Relaxed structures from a DFT study of CH3CHCH2 adsorbed on Ni(111)

They can include metastable forms and reference structures, such as a clean host or a free molecule. Learned potentials proposed many of the starting structures, and made any amorphous part.

A slab (C3H6Ni64, net moment 39 μB), relaxed in rev-vdW-DF2 with the first 32 atoms held:
73
Lattice="9.8909 0 0 -4.9455 8.5658 0 0 0 22.5" pbc="T T F"
Ni 0 0 6
Ni 2.473 0 6
Ni 4.946 0 6
Ni 7.418 0 6
Ni -1.236 2.141 6
Ni 1.236 2.141 6
Ni 3.709 2.141 6
Ni 6.182 2.141 6
Ni -2.473 4.283 6
Ni 0 4.283 6
Ni 2.473 4.283 6
Ni 4.946 4.283 6
Ni -3.709 6.424 6
Ni -1.236 6.424 6
Ni 1.236 6.424 6
Ni 3.709 6.424 6
Ni 0 1.428 8.019
Ni 2.473 1.428 8.019
Ni 4.946 1.428 8.019
Ni 7.418 1.428 8.019
Ni -1.236 3.569 8.019
Ni 1.236 3.569 8.019
Ni 3.709 3.569 8.019
Ni 6.182 3.569 8.019
Ni -2.473 5.71 8.019
Ni 0 5.71 8.019
Ni 2.473 5.71 8.019
Ni 4.946 5.71 8.019
Ni -3.709 7.852 8.019
Ni -1.236 7.852 8.019
Ni 1.236 7.852 8.019
Ni 3.709 7.852 8.019
Ni 1.256 0.7 10.05
Ni 3.714 0.705 10.037
Ni 6.173 0.701 10.049
Ni 8.66 0.713 10.028
Ni 2.475 2.849 10.024
Ni 4.954 2.849 10.025
Ni 0.003 2.853 10.027
Ni 7.426 2.855 10.029
Ni 1.24 4.992 10.02
Ni 3.715 4.994 10.029
Ni 6.19 4.992 10.021
Ni -2.459 7.134 10.041
Ni -0.004 7.133 10.045
Ni 2.477 7.138 10.023
Ni 4.953 7.138 10.023
Ni -1.231 5.02 10.06
Ni -1.232 2.137 12.03
Ni 1.238 2.145 12.025
Ni 6.192 2.145 12.027
Ni 3.716 2.174 12.006
Ni 0.012 4.265 12.016
Ni 2.482 4.278 12.022
Ni 4.952 4.279 12.026
Ni 7.419 4.268 12.024
Ni 1.277 6.408 11.998
Ni 3.717 6.42 12.027
Ni 6.156 6.407 11.995
Ni 2.488 8.563 12.027
Ni 4.941 8.563 12.026
Ni 2.466 0.008 12.074
Ni 4.967 0.007 12.075
Ni -1.225 6.394 12.181
C -1.259 7.849 13.723
H -2.194 8.437 13.95
H -0.356 8.438 14.027
C -1.275 6.475 14.168
H -2.255 6.087 14.475
H 0.854 6.287 14.567
H -0.081 4.795 14.848
C -0.111 5.892 14.926
H -0.206 6.147 15.998

A slab (C3H6Ni64, net moment 39 μB), relaxed in rev-vdW-DF2 with the first 32 atoms held:
73
Lattice="9.8909 0 0 -4.9455 8.5658 0 0 0 22.5" pbc="T T F"
Ni 0 0 6
Ni 2.473 0 6
Ni 4.946 0 6
Ni 7.418 0 6
Ni -1.236 2.141 6
Ni 1.236 2.141 6
Ni 3.709 2.141 6
Ni 6.182 2.141 6
Ni -2.473 4.283 6
Ni 0 4.283 6
Ni 2.473 4.283 6
Ni 4.946 4.283 6
Ni -3.709 6.424 6
Ni -1.236 6.424 6
Ni 1.236 6.424 6
Ni 3.709 6.424 6
Ni 0 1.428 8.019
Ni 2.473 1.428 8.019
Ni 4.946 1.428 8.019
Ni 7.418 1.428 8.019
Ni -1.236 3.569 8.019
Ni 1.236 3.569 8.019
Ni 3.709 3.569 8.019
Ni 6.182 3.569 8.019
Ni -2.473 5.71 8.019
Ni 0 5.71 8.019
Ni 2.473 5.71 8.019
Ni 4.946 5.71 8.019
Ni -3.709 7.852 8.019
Ni -1.236 7.852 8.019
Ni 1.236 7.852 8.019
Ni 3.709 7.852 8.019
Ni 1.238 0.707 10.024
Ni 3.717 0.708 10.025
Ni 6.189 0.713 10.029
Ni 8.657 0.711 10.027
Ni 4.953 2.85 10.021
Ni 0.003 2.85 10.02
Ni 2.478 2.852 10.029
Ni -1.241 4.991 10.046
Ni 1.24 4.996 10.024
Ni 3.716 4.997 10.023
Ni 6.194 4.992 10.041
Ni -2.468 7.129 10.037
Ni -0.009 7.125 10.049
Ni 2.477 7.137 10.028
Ni 4.964 7.125 10.05
Ni 7.423 2.878 10.06
Ni 0.001 0.004 12.025
Ni 2.479 0.032 12.006
Ni 4.954 0.002 12.027
Ni -1.225 2.123 12.016
Ni 1.245 2.137 12.023
Ni 3.715 2.137 12.026
Ni 6.181 2.126 12.024
Ni 0.039 4.266 11.998
Ni 2.479 4.279 12.027
Ni 4.918 4.265 11.995
Ni 1.251 6.421 12.027
Ni 3.703 6.422 12.026
Ni 2.477 8.561 12.03
Ni -1.216 6.43 12.075
Ni 6.174 6.432 12.074
Ni 7.428 4.252 12.181
C -2.502 5.704 13.724
H -3.435 6.298 13.947
H -1.598 6.287 14.032
C 7.36 4.329 14.168
H 6.375 3.949 14.468
H -0.406 4.12 14.58
H -1.358 2.638 14.854
C -1.377 3.735 14.932
H -1.476 3.991 16.004

A slab (C3H6Ni64, net moment 39.1 μB), relaxed in rev-vdW-DF2 with the first 32 atoms held:
73
Lattice="9.8909 0 0 -4.9455 8.5658 0 0 0 22.5" pbc="T T F"
Ni 0 0 6
Ni 2.473 0 6
Ni 4.946 0 6
Ni 7.418 0 6
Ni -1.236 2.141 6
Ni 1.236 2.141 6
Ni 3.709 2.141 6
Ni 6.182 2.141 6
Ni -2.473 4.283 6
Ni 0 4.283 6
Ni 2.473 4.283 6
Ni 4.946 4.283 6
Ni -3.709 6.424 6
Ni -1.236 6.424 6
Ni 1.236 6.424 6
Ni 3.709 6.424 6
Ni 0 1.428 8.019
Ni 2.473 1.428 8.019
Ni 4.946 1.428 8.019
Ni 7.418 1.428 8.019
Ni -1.236 3.569 8.019
Ni 1.236 3.569 8.019
Ni 3.709 3.569 8.019
Ni 6.182 3.569 8.019
Ni -2.473 5.71 8.019
Ni 0 5.71 8.019
Ni 2.473 5.71 8.019
Ni 4.946 5.71 8.019
Ni -3.709 7.852 8.019
Ni -1.236 7.852 8.019
Ni 1.236 7.852 8.019
Ni 3.709 7.852 8.019
Ni 1.239 0.711 10.027
Ni 3.724 0.704 10.04
Ni 6.192 0.708 10.041
Ni 8.643 0.7 10.05
Ni 0.003 2.848 10.022
Ni 4.961 2.847 10.039
Ni 7.417 2.848 10.036
Ni 2.481 2.851 10.02
Ni -1.229 4.993 10.029
Ni 1.244 4.996 10.022
Ni 3.713 4.996 10.029
Ni 6.187 4.992 10.029
Ni -2.467 7.135 10.029
Ni 0.005 7.144 10.036
Ni 4.95 7.134 10.025
Ni 2.479 7.152 10.048
Ni 1.245 2.138 12.021
Ni -1.202 2.158 12.006
Ni 3.687 2.155 12.007
Ni -2.464 4.285 12.025
Ni 0.008 4.278 12.026
Ni 2.48 4.277 12.024
Ni 4.953 4.283 12.025
Ni -3.7 6.418 12.03
Ni -1.235 6.414 12.024
Ni 1.242 6.383 12.002
Ni 3.726 6.412 12.019
Ni -4.926 8.555 12.014
Ni -2.47 8.558 12.023
Ni 6.191 2.142 12.072
Ni 0.002 8.56 12.076
Ni 2.497 8.554 12.192
C 6.16 0.667 13.756
H 5.181 0.155 13.97
H 6.11 1.739 14.064
C 2.393 8.517 14.181
H 2.233 7.468 14.465
H 8.577 1.683 14.618
H 9.397 0.117 14.848
C 8.435 0.641 14.948
H 8.175 0.656 16.023

A slab (C3H6Ni64, net moment 39.1 μB), relaxed in rev-vdW-DF2 with the first 32 atoms held:
73
Lattice="9.8909 0 0 -4.9455 8.5658 0 0 0 22.5" pbc="T T F"
Ni 0 0 6
Ni 2.473 0 6
Ni 4.946 0 6
Ni 7.418 0 6
Ni -1.236 2.141 6
Ni 1.236 2.141 6
Ni 3.709 2.141 6
Ni 6.182 2.141 6
Ni -2.473 4.283 6
Ni 0 4.283 6
Ni 2.473 4.283 6
Ni 4.946 4.283 6
Ni -3.709 6.424 6
Ni -1.236 6.424 6
Ni 1.236 6.424 6
Ni 3.709 6.424 6
Ni 0 1.428 8.019
Ni 2.473 1.428 8.019
Ni 4.946 1.428 8.019
Ni 7.418 1.428 8.019
Ni -1.236 3.569 8.019
Ni 1.236 3.569 8.019
Ni 3.709 3.569 8.019
Ni 6.182 3.569 8.019
Ni -2.473 5.71 8.019
Ni 0 5.71 8.019
Ni 2.473 5.71 8.019
Ni 4.946 5.71 8.019
Ni -3.709 7.852 8.019
Ni -1.236 7.852 8.019
Ni 1.236 7.852 8.019
Ni 3.709 7.852 8.019
Ni 1.24 0.707 10.022
Ni 3.717 0.709 10.02
Ni 6.198 0.706 10.039
Ni 8.653 0.707 10.036
Ni 0.008 2.851 10.029
Ni 2.48 2.855 10.022
Ni 4.95 2.854 10.029
Ni 7.424 2.851 10.029
Ni -1.23 4.994 10.029
Ni 1.242 5.003 10.037
Ni 3.716 5.011 10.048
Ni 6.187 4.993 10.025
Ni -2.469 7.135 10.027
Ni 0.016 7.128 10.04
Ni 2.483 7.133 10.041
Ni 4.934 7.125 10.05
Ni 0.035 0.017 12.006
Ni 4.924 0.014 12.007
Ni -1.227 2.144 12.025
Ni 1.245 2.137 12.026
Ni 3.717 2.135 12.024
Ni 6.191 2.142 12.025
Ni 2.479 4.242 12.002
Ni -2.463 4.277 12.03
Ni 0.002 4.272 12.024
Ni 4.963 4.271 12.019
Ni -3.689 6.414 12.014
Ni -1.233 6.417 12.023
Ni -2.463 8.563 12.021
Ni 7.428 0.001 12.072
Ni 1.24 6.419 12.076
Ni 3.734 6.412 12.191
C 2.449 7.094 13.754
H 1.47 6.583 13.969
H 2.4 8.167 14.06
C 3.628 6.379 14.179
H 3.468 5.331 14.465
H 4.869 8.111 14.612
H 5.689 6.544 14.838
C 4.728 7.069 14.943
H 4.472 7.084 16.02
